Relaxed structures from a DFT study of the reaction O-H* + O-Hf(NEtMe)3* → (O)2Hf(NEtMe)2* + HNEtMe (later ligand exchange; following O-H* + Hf(NEtMe)4 → O-Hf(NEtMe)3* + HNEtMe; the grafted Hf is bonded to two O of the surface) on hydroxylated monoclinic HfO2(-111), with 2.3 terminal OH and 2.3 bridging OH per nm²

They can include metastable forms and reference structures, such as a clean host or a free molecule. Learned potentials proposed many of the starting structures, and made any amorphous part.

A slab (C9H35Hf37N3O78), relaxed in r2SCAN+rVV10 with the first 45 atoms held:
162
Lattice="11.8704 0 0 -4.9449 11.0328 0 0 0 27.5" pbc="T T F"
H 5.751 0.775 6.004
H 0.148 4.439 6
H 6.411 8.122 6.001
O 6.536 0.742 6.556
O 0.933 4.409 6.553
O 7.196 8.091 6.554
H 7.313 2.317 6.789
H 1.708 5.995 6.787
H -3.897 9.674 6.787
O 7.827 3.063 7.194
O 2.221 6.74 7.193
O -3.384 10.418 7.194
O 10.59 0.437 7.717
O 4.985 4.115 7.717
O -0.62 7.793 7.717
O 4.18 0.523 7.891
O -1.425 4.201 7.891
O 4.84 7.878 7.891
O 1.743 1.992 8.309
Hf 9.5 2.307 8.263
O 8.008 5.67 8.308
Hf 3.895 5.984 8.263
O 2.403 9.348 8.307
Hf -1.71 9.662 8.263
Hf 6.26 0.164 8.485
O 8.253 0.694 8.528
Hf 3.756 2.563 8.468
Hf 0.655 3.841 8.484
O 2.648 4.372 8.528
Hf -1.849 6.241 8.467
Hf 6.92 7.519 8.484
O -2.957 8.05 8.527
Hf 4.416 9.918 8.467
Hf 0.508 0.409 8.787
Hf 6.774 4.087 8.787
Hf 1.168 7.764 8.787
O 5.817 2.115 9.188
O 0.213 5.793 9.187
O 6.478 9.47 9.187
O -0.555 2.245 9.378
O 5.71 5.923 9.378
O 0.105 9.6 9.378
O 8.502 3.201 9.728
O 2.897 6.879 9.728
O -2.708 10.556 9.728
O 3.697 2.757 10.429
O -1.908 6.454 10.44
O 4.362 10.118 10.432
O 6.608 0.146 10.789
O 1.006 3.826 10.788
O 7.286 7.506 10.802
O 0.207 0.292 10.939
O 6.474 3.981 10.936
O 0.865 7.663 10.949
Hf 5.494 1.971 11.287
Hf -0.129 5.669 11.319
Hf 6.159 9.328 11.293
Hf -0.27 2.276 11.53
Hf 6.001 5.963 11.538
O 4.223 0.414 11.625
O -1.386 4.084 11.603
O 4.885 7.773 11.607
Hf 0.386 9.64 11.605
O 9.623 1.677 11.666
Hf 8.511 3.489 11.747
O 4.019 5.365 11.665
Hf 2.901 7.181 11.743
O -1.582 9.032 11.7
Hf -2.687 10.841 11.755
Hf 8.36 0.119 11.974
Hf 2.757 3.806 11.959
Hf -2.815 7.451 12.025
O 1.775 1.782 12.345
O 8.037 5.468 12.363
O 2.428 9.161 12.354
O 7.225 1.944 12.504
O 1.631 5.637 12.501
O -3.966 9.305 12.524
O 4.563 3.016 12.825
O 5.21 10.358 12.839
O -1.064 6.639 12.888
O -0.279 2.541 13.558
O 5.983 6.223 13.568
O 0.36 9.905 13.639
O 8.799 3.484 13.893
O 3.209 7.203 13.899
O 2.422 3.681 14.036
O -2.389 10.877 13.977
O -3.161 7.336 14.142
O 3.098 11.03 14.076
Hf 1.467 1.688 14.473
Hf 7.73 5.347 14.486
Hf 2.101 9.045 14.487
O 6.25 8.753 14.727
O 5.598 1.425 14.812
Hf 7.596 1.929 14.796
Hf 4.503 3.253 14.772
O 0.002 5.047 14.807
Hf 1.991 5.601 14.767
Hf -3.648 9.296 14.762
Hf 5.14 10.565 14.798
O 0.228 0.102 14.985
Hf -1.267 3.438 15.03
O 6.516 3.785 15.001
Hf -1.103 6.828 14.965
Hf 4.991 7.158 15.02
O 0.921 7.435 14.983
Hf -0.617 10.92 15.223
O 9.67 1.563 15.422
O 4.065 5.263 15.398
O 3.252 1.759 15.497
O 9.488 5.244 15.531
O -1.512 8.924 15.48
O 3.924 9.016 15.564
O 0.427 2.686 16.09
O 6.678 6.4 16.104
O 1.19 10.096 16.08
H 0.958 3.446 16.457
H 7.187 7.152 16.476
H 1.711 10.84 16.483
O 1.775 4.93 16.703
O -3.786 8.781 16.728
O 7.359 1.367 16.752
H 1.806 0.615 17.225
H 8.19 1.325 17.234
H 2.615 4.845 17.165
N -0.978 6.938 17.372
H 1.137 6.941 17.396
H 0.423 8.511 17.398
Hf -2.078 8.784 17.615
N -1.221 10.805 17.568
H 3.461 2.535 17.737
H -2.3 5.365 17.808
C 0.318 7.508 17.84
C 2.55 0.587 18.024
H -0.58 4.938 17.951
C -1.325 5.728 18.126
H 5.32 0.953 18.373
H 0.665 10.258 18.376
C 2.855 2.01 18.475
C -0.104 11.013 18.516
H 1.915 2.553 18.588
H 7.965 7 18.7
H 2.061 0.074 18.87
H 6.455 8.958 18.863
H -1.37 5.92 19.202
C 0.555 7.569 19.348
H 3.376 2.032 19.433
H 1.469 8.139 19.529
N -2.764 8.55 19.545
C 7.974 7.624 19.604
H -0.452 10.959 19.554
C 6.615 8.305 19.723
H 0.701 6.573 19.766
H 5.812 7.564 19.752
H -0.258 8.045 19.899
H 8.12 6.921 20.439
H 6.546 8.905 20.632
C -2.462 9.112 20.84
H -1.568 9.738 20.795
H -3.272 9.743 21.231
H -2.275 8.327 21.588

A slab (C9H35Hf37N3O78), relaxed in r2SCAN+rVV10 with the first 45 atoms held:
162
Lattice="11.8704 0 0 -4.9449 11.0328 0 0 0 27.5" pbc="T T F"
H 5.751 0.775 6.004
H 0.148 4.439 6
H 6.411 8.122 6.001
O 6.536 0.742 6.556
O 0.933 4.409 6.553
O 7.196 8.091 6.554
H 7.313 2.317 6.789
H 1.708 5.995 6.787
H -3.897 9.674 6.787
O 7.827 3.063 7.194
O 2.221 6.74 7.193
O -3.384 10.418 7.194
O 10.59 0.437 7.717
O 4.985 4.115 7.717
O -0.62 7.793 7.717
O 4.18 0.523 7.891
O -1.425 4.201 7.891
O 4.84 7.878 7.891
O 1.743 1.992 8.309
Hf 9.5 2.307 8.263
O 8.008 5.67 8.308
Hf 3.895 5.984 8.263
O 2.403 9.348 8.307
Hf -1.71 9.662 8.263
Hf 6.26 0.164 8.485
O 8.253 0.694 8.528
Hf 3.756 2.563 8.468
Hf 0.655 3.841 8.484
O 2.648 4.372 8.528
Hf -1.849 6.241 8.467
Hf 6.92 7.519 8.484
O -2.957 8.05 8.527
Hf 4.416 9.918 8.467
Hf 0.508 0.409 8.787
Hf 6.774 4.087 8.787
Hf 1.168 7.764 8.787
O 5.817 2.115 9.188
O 0.213 5.793 9.187
O 6.478 9.47 9.187
O -0.555 2.245 9.378
O 5.71 5.923 9.378
O 0.105 9.6 9.378
O 8.502 3.201 9.728
O 2.897 6.879 9.728
O -2.708 10.556 9.728
O 3.698 2.757 10.429
O -1.907 6.458 10.442
O 4.36 10.115 10.433
O 6.608 0.143 10.788
O 1.005 3.829 10.789
O 7.286 7.506 10.805
O 0.206 0.291 10.94
O 6.475 3.981 10.937
O 0.865 7.663 10.948
Hf 5.496 1.971 11.285
Hf -0.131 5.67 11.322
Hf 6.158 9.328 11.293
Hf -0.27 2.277 11.531
Hf 6.001 5.963 11.536
O 4.225 0.413 11.626
O -1.387 4.084 11.597
O 4.883 7.773 11.611
Hf 0.387 9.638 11.603
O 9.624 1.675 11.664
Hf 8.513 3.487 11.748
O 4.018 5.368 11.664
Hf 2.899 7.182 11.744
O -1.582 9.03 11.699
Hf -2.685 10.84 11.751
Hf 8.359 0.117 11.975
Hf 2.756 3.81 11.957
Hf -2.812 7.449 12.031
O 1.779 1.784 12.335
O 8.039 5.467 12.365
O 2.423 9.159 12.361
O 7.226 1.942 12.501
O 1.628 5.641 12.505
O -3.965 9.304 12.525
O 4.568 3.019 12.82
O 5.206 10.358 12.837
O -1.065 6.634 12.899
O -0.275 2.549 13.556
O 5.982 6.219 13.566
O 0.357 9.896 13.644
O 8.807 3.477 13.893
O 3.197 7.203 13.907
O 2.425 3.688 14.033
O -2.386 10.874 13.969
O 3.095 11.025 14.08
O -3.162 7.339 14.152
Hf 1.475 1.689 14.457
Hf 7.731 5.344 14.481
Hf 2.097 9.039 14.499
O 6.246 8.75 14.715
O 5.61 1.419 14.808
Hf 7.603 1.925 14.8
Hf 4.514 3.256 14.763
O 0.006 5.047 14.83
Hf 1.99 5.604 14.781
Hf -3.657 9.303 14.754
Hf 5.137 10.565 14.796
O 0.226 0.103 14.959
Hf -1.261 3.437 15.043
O 6.524 3.782 15.004
Hf -1.111 6.821 14.988
Hf 4.99 7.158 15.015
O 0.918 7.433 15.033
Hf -0.618 10.92 15.208
O 9.681 1.558 15.422
O 4.076 5.262 15.391
O 3.273 1.762 15.469
O 9.48 5.237 15.521
O -1.525 8.935 15.491
O 3.923 9.015 15.567
O 0.464 2.664 16.065
O 6.677 6.402 16.103
O 1.167 10.08 16.1
H 0.99 3.408 16.455
H 7.181 7.153 16.477
H 1.697 10.821 16.494
O 1.828 4.933 16.723
O -3.832 8.846 16.744
O 7.376 1.361 16.753
H 2.692 4.861 17.137
H 8.208 1.318 17.232
H 1.665 0.502 17.287
N -1.118 6.918 17.353
H -1.509 3.849 17.455
H 0.473 8.326 17.455
H 2.815 1.772 17.602
Hf -2.122 8.846 17.599
N -1.302 10.861 17.608
C 2.521 0.769 17.918
H 9.088 5.779 17.929
H 0.953 6.695 17.853
C 0.133 7.411 17.963
H 0.001 4.569 18.055
H 5.213 1.153 18.192
C -1.074 4.51 18.216
C -1.733 5.883 18.216
H 0.649 10.474 18.343
C 4.797 0.173 18.459
H 7.526 7.381 18.94
H -0.001 7.613 19.039
H -1.261 3.999 19.163
H -1.725 6.263 19.245
C 2.04 0.849 19.364
H 1.16 1.498 19.381
H 4.518 0.203 19.515
N -2.703 8.526 19.552
H 6.572 9.554 19.593
C 7.897 7.869 19.848
H -3.192 10.909 19.759
H 2.783 1.296 20.025
C 6.813 8.814 20.358
H -0.983 9.267 20.505
H 8.063 7.063 20.581
H 5.903 8.261 20.6
C -1.936 8.789 20.75
H -1.71 7.862 21.3
H 7.129 9.345 21.259
H -2.453 9.461 21.45

A slab (C9H35Hf37N3O78), relaxed in r2SCAN+rVV10 with the first 45 atoms held:
162
Lattice="11.8704 0 0 -4.9449 11.0328 0 0 0 27.5" pbc="T T F"
H 5.751 0.775 6.004
H 0.148 4.439 6
H 6.411 8.122 6.001
O 6.536 0.742 6.556
O 0.933 4.409 6.553
O 7.196 8.091 6.554
H 7.313 2.317 6.789
H 1.708 5.995 6.787
H -3.897 9.674 6.787
O 7.827 3.063 7.194
O 2.221 6.74 7.193
O -3.384 10.418 7.194
O 10.59 0.437 7.717
O 4.985 4.115 7.717
O -0.62 7.793 7.717
O 4.18 0.523 7.891
O -1.425 4.201 7.891
O 4.84 7.878 7.891
O 1.743 1.992 8.309
Hf 9.5 2.307 8.263
O 8.008 5.67 8.308
Hf 3.895 5.984 8.263
O 2.403 9.348 8.307
Hf -1.71 9.662 8.263
Hf 6.26 0.164 8.485
O 8.253 0.694 8.528
Hf 3.756 2.563 8.468
Hf 0.655 3.841 8.484
O 2.648 4.372 8.528
Hf -1.849 6.241 8.467
Hf 6.92 7.519 8.484
O -2.957 8.05 8.527
Hf 4.416 9.918 8.467
Hf 0.508 0.409 8.787
Hf 6.774 4.087 8.787
Hf 1.168 7.764 8.787
O 5.817 2.115 9.188
O 0.213 5.793 9.187
O 6.478 9.47 9.187
O -0.555 2.245 9.378
O 5.71 5.923 9.378
O 0.105 9.6 9.378
O 8.502 3.201 9.728
O 2.897 6.879 9.728
O -2.708 10.556 9.728
O 3.699 2.757 10.428
O -1.907 6.459 10.442
O 4.36 10.115 10.433
O 6.608 0.141 10.788
O 1.005 3.829 10.788
O 7.287 7.506 10.805
O 0.206 0.29 10.94
O 6.475 3.982 10.936
O 0.864 7.664 10.948
Hf 5.496 1.97 11.284
Hf -0.133 5.671 11.324
Hf 6.159 9.328 11.294
Hf -0.269 2.276 11.528
Hf 6.001 5.964 11.537
O 4.225 0.412 11.627
O -1.387 4.084 11.597
O 4.884 7.773 11.611
Hf 0.387 9.638 11.605
O 9.624 1.674 11.663
Hf 8.512 3.486 11.747
O 4.018 5.369 11.664
Hf 2.899 7.183 11.744
O -1.582 9.03 11.699
Hf -2.685 10.839 11.751
Hf 8.358 0.116 11.976
Hf 2.756 3.81 11.955
Hf -2.812 7.449 12.034
O 1.78 1.783 12.333
O 8.039 5.468 12.365
O 2.423 9.159 12.363
O 7.226 1.94 12.499
O 1.628 5.643 12.503
O -3.966 9.303 12.53
O 4.57 3.021 12.818
O 5.206 10.354 12.839
O -1.066 6.636 12.9
O -0.274 2.547 13.551
O 5.982 6.221 13.567
O 0.356 9.895 13.645
O 8.805 3.477 13.89
O 3.197 7.205 13.907
O 2.425 3.689 14.028
O -2.386 10.873 13.971
O 3.095 11.025 14.081
O -3.162 7.338 14.158
Hf 1.476 1.692 14.456
Hf 7.732 5.343 14.483
Hf 2.094 9.04 14.504
O 6.25 8.75 14.73
O 5.611 1.419 14.809
Hf 7.601 1.924 14.801
Hf 4.515 3.26 14.761
O 0.004 5.047 14.819
Hf 1.987 5.603 14.777
Hf -3.653 9.302 14.762
Hf 5.138 10.564 14.797
O 0.227 0.103 14.957
Hf -1.263 3.435 15.032
O 6.525 3.782 15.004
Hf -1.111 6.82 14.994
Hf 4.988 7.158 15.016
O 0.918 7.432 15.036
Hf -0.624 10.922 15.208
O 9.683 1.558 15.419
O 4.074 5.264 15.391
O 3.274 1.769 15.463
O 9.481 5.231 15.527
O -1.521 8.932 15.496
O 3.921 9.016 15.568
O 0.46 2.67 16.059
O 6.676 6.396 16.103
O 1.16 10.081 16.108
H 0.981 3.417 16.454
H 7.178 7.14 16.491
H 1.693 10.82 16.498
O 1.819 4.923 16.714
O 7.383 1.358 16.753
O -3.815 8.852 16.757
H 1.632 0.523 17.146
H 2.683 4.85 17.13
H 8.218 1.318 17.228
H -1.166 3.924 17.445
N -1.108 6.919 17.362
H 2.743 1.78 17.62
H 0.429 8.387 17.558
Hf -2.113 8.846 17.616
N -1.348 10.887 17.572
H 1 6.746 17.706
C 2.435 0.758 17.851
H 9.122 5.722 17.873
H 5.138 1.271 17.993
C 0.158 7.395 17.958
C -1.728 5.888 18.226
C -1.011 4.554 18.326
C 4.74 0.323 18.377
H 0.066 4.666 18.443
H 0.61 10.634 18.356
H 7.23 6.876 18.811
H 6.624 8.533 18.845
H 0.083 7.45 19.052
H -1.408 3.986 19.17
H -1.804 6.3 19.241
C 1.831 0.747 19.254
H 1.048 1.509 19.276
H 4.457 0.48 19.421
C 6.965 7.706 19.469
H -3.557 10.819 19.51
N -2.576 8.597 19.616
H 2.557 1.006 20.026
H 6.133 7.377 20.096
H -0.648 9.347 20.073
C 8.133 8.118 20.344
C -1.542 8.959 20.568
H 8.428 7.266 20.981
H 7.798 8.902 21.046
H -1.229 8.098 21.181
H -1.889 9.741 21.262

A slab (C9H35Hf37N3O78), relaxed in r2SCAN+rVV10 with the first 45 atoms held:
162
Lattice="11.8704 0 0 -4.9449 11.0328 0 0 0 27.5" pbc="T T F"
H 5.751 0.775 6.004
H 0.148 4.439 6
H 6.411 8.122 6.001
O 6.536 0.742 6.556
O 0.933 4.409 6.553
O 7.196 8.091 6.554
H 7.313 2.317 6.789
H 1.708 5.995 6.787
H -3.897 9.674 6.787
O 7.827 3.063 7.194
O 2.221 6.74 7.193
O -3.384 10.418 7.194
O 10.59 0.437 7.717
O 4.985 4.115 7.717
O -0.62 7.793 7.717
O 4.18 0.523 7.891
O -1.425 4.201 7.891
O 4.84 7.878 7.891
O 1.743 1.992 8.309
Hf 9.5 2.307 8.263
O 8.008 5.67 8.308
Hf 3.895 5.984 8.263
O 2.403 9.348 8.307
Hf -1.71 9.662 8.263
Hf 6.26 0.164 8.485
O 8.253 0.694 8.528
Hf 3.756 2.563 8.468
Hf 0.655 3.841 8.484
O 2.648 4.372 8.528
Hf -1.849 6.241 8.467
Hf 6.92 7.519 8.484
O -2.957 8.05 8.527
Hf 4.416 9.918 8.467
Hf 0.508 0.409 8.787
Hf 6.774 4.087 8.787
Hf 1.168 7.764 8.787
O 5.817 2.116 9.188
O 0.213 5.793 9.187
O 6.478 9.47 9.187
O -0.556 2.245 9.378
O 5.71 5.923 9.378
O 0.104 9.6 9.378
O 8.502 3.201 9.728
O 2.897 6.879 9.728
O -2.708 10.556 9.728
O 3.696 2.757 10.43
O -1.909 6.453 10.439
O 4.363 10.118 10.433
O 6.607 0.144 10.789
O 1.006 3.824 10.788
O 7.286 7.507 10.803
O 0.207 0.292 10.94
O 6.474 3.981 10.936
O 0.865 7.663 10.948
Hf 5.494 1.971 11.286
Hf -0.129 5.669 11.317
Hf 6.159 9.329 11.293
Hf -0.269 2.275 11.531
Hf 6 5.963 11.536
O 4.222 0.414 11.627
O -1.386 4.083 11.603
O 4.884 7.773 11.605
Hf 0.386 9.639 11.605
O 9.623 1.676 11.664
Hf 8.511 3.487 11.747
O 4.019 5.365 11.664
Hf 2.901 7.18 11.743
O -1.584 9.032 11.698
Hf -2.687 10.84 11.755
Hf 8.359 0.118 11.974
Hf 2.756 3.807 11.961
Hf -2.816 7.452 12.025
O 1.776 1.782 12.347
O 8.037 5.468 12.363
O 2.429 9.161 12.353
O 7.224 1.943 12.501
O 1.63 5.638 12.501
O -3.967 9.306 12.53
O 4.563 3.017 12.825
O 5.21 10.356 12.842
O -1.063 6.64 12.883
O -0.28 2.538 13.56
O 5.982 6.225 13.567
O 0.361 9.901 13.64
O 8.798 3.478 13.892
O 3.209 7.202 13.9
O 2.422 3.684 14.039
O -2.39 10.873 13.981
O -3.162 7.339 14.143
O 3.097 11.03 14.076
Hf 1.468 1.688 14.472
Hf 7.728 5.345 14.482
Hf 2.104 9.044 14.485
O 6.253 8.752 14.739
O 5.599 1.424 14.812
Hf 7.596 1.926 14.798
Hf 4.503 3.253 14.771
O 0.003 5.044 14.802
Hf 1.989 5.605 14.776
Hf -3.649 9.295 14.77
Hf 5.14 10.566 14.8
O 0.229 0.101 14.988
Hf -1.268 3.438 15.03
O 6.516 3.783 14.999
Hf -1.102 6.825 14.957
Hf 4.99 7.157 15.02
O 0.925 7.435 14.993
Hf -0.617 10.922 15.223
O 9.672 1.562 15.424
O 4.066 5.262 15.401
O 3.254 1.76 15.492
O 9.486 5.244 15.514
O -1.511 8.92 15.479
O 3.925 9.016 15.564
O 0.431 2.686 16.09
O 6.678 6.393 16.103
O 1.189 10.09 16.081
H 0.958 3.444 16.46
H 7.19 7.137 16.484
H 1.71 10.829 16.489
O 1.775 4.954 16.718
O 7.364 1.367 16.754
O -3.782 8.793 16.756
H 1.809 0.611 17.222
H 8.195 1.326 17.235
H 2.619 4.855 17.168
N -0.988 6.9 17.33
H 0.497 8.416 17.28
H -0.737 4.824 17.565
Hf -2.063 8.77 17.602
N -1.212 10.806 17.553
H 3.464 2.544 17.711
H 1.105 6.845 17.741
H -2.365 5.428 17.873
C 0.249 7.516 17.854
C 2.562 0.59 18.014
C -1.308 5.638 18.039
H 5.355 0.94 18.329
H 0.655 10.239 18.396
C 2.867 2.018 18.454
C -0.096 11.019 18.502
H 1.925 2.557 18.573
H 2.089 0.08 18.868
H 0.162 7.775 18.921
H 7.57 7.522 18.974
H 3.394 2.045 19.407
C -1.011 5.59 19.531
H 6.778 9.811 19.488
H -0.459 11.01 19.535
N -2.599 8.582 19.585
H 0.06 5.627 19.739
H -1.388 4.645 19.928
C 7.944 8.034 19.868
H -1.503 6.405 20.061
C 6.917 9.081 20.288
H 5.951 8.613 20.496
H 8.03 7.262 20.65
H -0.847 9.152 20.596
C -1.9 8.947 20.799
H 7.23 9.612 21.189
H -2.315 9.844 21.282
H -1.937 8.137 21.543

A slab (C9H35Hf37N3O78), relaxed in r2SCAN+rVV10 with the first 45 atoms held:
162
Lattice="11.8704 0 0 -4.9449 11.0328 0 0 0 30" pbc="T T F"
H 5.751 0.775 6.004
H 0.148 4.439 6
H 6.411 8.122 6.001
O 6.536 0.742 6.556
O 0.933 4.409 6.553
O 7.196 8.091 6.554
H 7.313 2.317 6.789
H 1.708 5.995 6.787
H -3.897 9.674 6.787
O 7.827 3.063 7.194
O 2.221 6.74 7.193
O -3.384 10.418 7.194
O 10.59 0.437 7.717
O 4.985 4.115 7.717
O -0.62 7.793 7.717
O 4.18 0.523 7.891
O -1.425 4.201 7.891
O 4.84 7.878 7.891
O 1.743 1.992 8.309
Hf 9.5 2.307 8.263
O 8.008 5.67 8.308
Hf 3.895 5.984 8.263
O 2.403 9.348 8.307
Hf -1.71 9.662 8.263
Hf 6.26 0.164 8.485
O 8.253 0.694 8.528
Hf 3.756 2.563 8.468
Hf 0.655 3.841 8.484
O 2.648 4.372 8.528
Hf -1.849 6.241 8.467
Hf 6.92 7.519 8.484
O -2.957 8.05 8.527
Hf 4.416 9.918 8.467
Hf 0.508 0.409 8.787
Hf 6.774 4.087 8.787
Hf 1.168 7.764 8.787
O 5.817 2.116 9.188
O 0.213 5.793 9.187
O 6.478 9.47 9.187
O -0.556 2.245 9.378
O 5.71 5.923 9.378
O 0.104 9.6 9.378
O 8.502 3.201 9.728
O 2.897 6.879 9.728
O -2.708 10.556 9.728
O 3.696 2.757 10.43
O -1.909 6.453 10.439
O 4.363 10.119 10.433
O 6.607 0.144 10.789
O 1.006 3.824 10.788
O 7.286 7.507 10.803
O 0.207 0.292 10.94
O 6.474 3.981 10.936
O 0.865 7.663 10.948
Hf 5.494 1.971 11.286
Hf -0.129 5.669 11.317
Hf 6.159 9.329 11.293
Hf -0.269 2.275 11.531
Hf 6.001 5.963 11.536
O 4.222 0.414 11.626
O -1.386 4.083 11.603
O 4.885 7.772 11.605
Hf 0.386 9.639 11.605
O 9.623 1.676 11.664
Hf 8.511 3.487 11.747
O 4.019 5.365 11.664
Hf 2.901 7.18 11.743
O -1.584 9.032 11.697
Hf -2.687 10.84 11.755
Hf 8.359 0.118 11.974
Hf 2.756 3.807 11.96
Hf -2.816 7.452 12.025
O 1.776 1.782 12.347
O 8.037 5.468 12.363
O 2.429 9.161 12.353
O 7.224 1.942 12.501
O 1.631 5.638 12.501
O -3.967 9.306 12.53
O 4.563 3.016 12.825
O 5.21 10.356 12.842
O -1.063 6.64 12.882
O -0.28 2.537 13.56
O 5.982 6.226 13.567
O 0.361 9.901 13.64
O 8.798 3.478 13.892
O 3.209 7.203 13.9
O 2.422 3.684 14.039
O -2.39 10.873 13.981
O -3.162 7.339 14.142
O 3.097 11.03 14.077
Hf 1.468 1.688 14.472
Hf 7.729 5.345 14.482
Hf 2.104 9.044 14.484
O 6.253 8.752 14.738
O 5.599 1.423 14.812
Hf 7.595 1.927 14.799
Hf 4.503 3.254 14.771
O 0.004 5.044 14.802
Hf 1.989 5.605 14.775
Hf -3.649 9.295 14.77
Hf 5.14 10.566 14.801
O 0.229 0.1 14.988
Hf -1.268 3.437 15.03
O 6.516 3.783 14.998
Hf -1.102 6.825 14.957
Hf 4.991 7.157 15.02
O 0.925 7.435 14.993
Hf -0.617 10.921 15.222
O 9.673 1.562 15.424
O 4.066 5.262 15.4
O 3.254 1.76 15.492
O 9.486 5.244 15.513
O -1.511 8.919 15.479
O 3.925 9.016 15.564
O 0.432 2.686 16.089
O 6.679 6.394 16.103
O 1.189 10.089 16.081
H 0.959 3.444 16.46
H 7.19 7.138 16.483
H 1.71 10.827 16.491
O 1.774 4.953 16.717
O 7.365 1.37 16.755
O -3.782 8.791 16.756
H 1.807 0.606 17.217
H 8.197 1.331 17.235
H 2.618 4.854 17.167
N -0.987 6.9 17.33
H 0.497 8.416 17.28
H -0.736 4.823 17.563
Hf -2.063 8.769 17.602
N -1.214 10.804 17.552
H 3.45 2.544 17.711
H 1.107 6.845 17.737
H -2.364 5.427 17.872
C 0.25 7.515 17.853
C 2.558 0.586 18.011
C -1.307 5.637 18.038
H 5.352 0.941 18.328
H 0.652 10.239 18.399
C 2.857 2.013 18.455
C -0.099 11.02 18.502
H 1.913 2.547 18.577
H 2.083 0.072 18.863
H 0.165 7.772 18.92
H 7.582 7.508 18.976
H 3.387 2.04 19.407
C -1.008 5.588 19.53
H 6.775 9.793 19.467
H -0.464 11.012 19.534
N -2.594 8.58 19.585
H 0.062 5.628 19.738
H -1.382 4.641 19.925
C 7.95 8.028 19.867
H -1.504 6.4 20.062
C 6.917 9.073 20.276
H 5.954 8.603 20.491
H -0.842 9.147 20.598
H 8.037 7.262 20.654
C -1.897 8.947 20.8
H 7.228 9.617 21.17
H -2.31 9.846 21.281
H -1.937 8.137 21.545

A slab (C6H26Hf37N2O78), relaxed in r2SCAN+rVV10 with the first 45 atoms held:
149
Lattice="11.8704 0 0 -4.9449 11.0328 0 0 0 30" pbc="T T F"
H 5.751 0.775 6.004
H 0.148 4.439 6
H 6.411 8.122 6.001
O 6.536 0.742 6.556
O 0.933 4.409 6.553
O 7.196 8.091 6.554
H 7.313 2.317 6.789
H 1.708 5.995 6.787
H -3.897 9.674 6.787
O 7.827 3.063 7.194
O 2.221 6.74 7.193
O -3.384 10.418 7.194
O 10.59 0.437 7.717
O 4.985 4.115 7.717
O -0.62 7.793 7.717
O 4.18 0.523 7.891
O -1.425 4.201 7.891
O 4.84 7.878 7.891
O 1.743 1.992 8.309
Hf 9.5 2.307 8.263
O 8.008 5.67 8.308
Hf 3.895 5.984 8.263
O 2.403 9.348 8.307
Hf -1.71 9.662 8.263
Hf 6.26 0.164 8.485
O 8.253 0.694 8.528
Hf 3.756 2.563 8.468
Hf 0.655 3.841 8.484
O 2.648 4.372 8.528
Hf -1.849 6.241 8.467
Hf 6.92 7.519 8.484
O -2.957 8.05 8.527
Hf 4.416 9.918 8.467
Hf 0.508 0.409 8.787
Hf 6.774 4.087 8.787
Hf 1.168 7.764 8.787
O 5.817 2.116 9.188
O 0.213 5.793 9.187
O 6.478 9.47 9.187
O -0.556 2.245 9.378
O 5.71 5.923 9.378
O 0.104 9.6 9.378
O 8.502 3.201 9.728
O 2.897 6.879 9.728
O -2.708 10.556 9.728
O 3.695 2.761 10.432
O -1.906 6.46 10.442
O 4.368 10.127 10.434
O 6.617 0.15 10.786
O 1.002 3.834 10.79
O 7.285 7.512 10.798
O 0.204 0.295 10.938
O 6.463 3.972 10.933
O 0.869 7.653 10.947
Hf 5.491 1.978 11.294
Hf -0.14 5.676 11.332
Hf 6.164 9.326 11.297
Hf -0.266 2.28 11.539
Hf 5.996 5.964 11.517
Hf 0.399 9.631 11.545
O 4.223 0.415 11.614
O -1.385 4.083 11.607
O 4.879 7.771 11.594
O 9.63 1.678 11.683
Hf 8.517 3.489 11.741
O 4.009 5.358 11.666
O -1.574 9.04 11.696
Hf 2.907 7.168 11.757
Hf -2.699 10.851 11.751
Hf 8.367 0.11 11.984
Hf 2.744 3.798 11.974
Hf -2.813 7.463 12.038
O 1.749 1.801 12.345
O 8.021 5.469 12.326
O 2.452 9.144 12.354
O 7.244 1.954 12.505
O 1.616 5.625 12.538
O -3.961 9.304 12.525
O 4.533 3.002 12.836
O 5.217 10.356 12.848
O -1.073 6.639 12.905
O 5.957 6.225 13.542
O -0.289 2.548 13.594
O 0.432 9.926 13.557
O 8.827 3.546 13.927
O 3.201 7.196 13.934
O -2.423 10.93 13.911
O 2.397 3.653 14.071
O -3.191 7.322 14.147
O 3.099 11.013 14.088
Hf 7.667 5.333 14.438
Hf 1.474 1.686 14.51
Hf 2.144 9.033 14.513
O 5.605 1.402 14.716
O 6.254 8.748 14.737
Hf 7.592 1.926 14.792
Hf 4.481 3.211 14.793
Hf 1.968 5.598 14.796
Hf -3.621 9.306 14.808
Hf 5.155 10.549 14.812
O -0.089 5.085 14.912
O 0.236 0.097 15.021
O 6.489 3.743 14.965
Hf -1.116 6.943 15.012
O 0.917 7.451 15.032
Hf -0.588 10.85 14.995
Hf -1.263 3.423 15.061
Hf 5.036 7.126 15.056
O -1.508 8.983 15.242
O 9.656 1.562 15.434
O 4.057 5.232 15.379
O 3.269 1.678 15.573
O 3.927 9.014 15.59
O 9.262 5.373 15.763
O 6.683 6.315 16.038
O 0.42 2.678 16.117
O 1.073 10.085 16.086
H 0.959 3.422 16.504
H 1.583 10.833 16.492
O 7.29 1.371 16.732
O 1.834 4.879 16.705
O -3.735 8.699 16.732
H 2.69 4.796 17.133
Hf 8.291 6.867 17.21
H 8.094 1.31 17.255
N -1.354 7.015 17.35
H -1.288 9.107 17.54
H -1.174 4.933 17.582
H 6.927 4.37 17.763
H 0.317 5.805 17.821
C -0.752 5.838 18.035
C -0.881 8.23 18.034
H 0.213 8.297 18.009
H 8.56 4.155 18.443
C 7.493 4.236 18.69
H 7.19 3.275 19.106
N 7.627 6.653 19.111
H -1.202 8.257 19.082
C -0.949 5.753 19.548
H 7.724 8.696 19.581
C 7.245 5.372 19.671
H -1.991 5.908 19.836
H -0.638 4.763 19.888
H 6.181 5.385 19.956
C 7.455 7.746 20.047
H -0.339 6.484 20.079
H 6.414 7.822 20.392
H 7.807 5.183 20.601
H 8.087 7.614 20.938
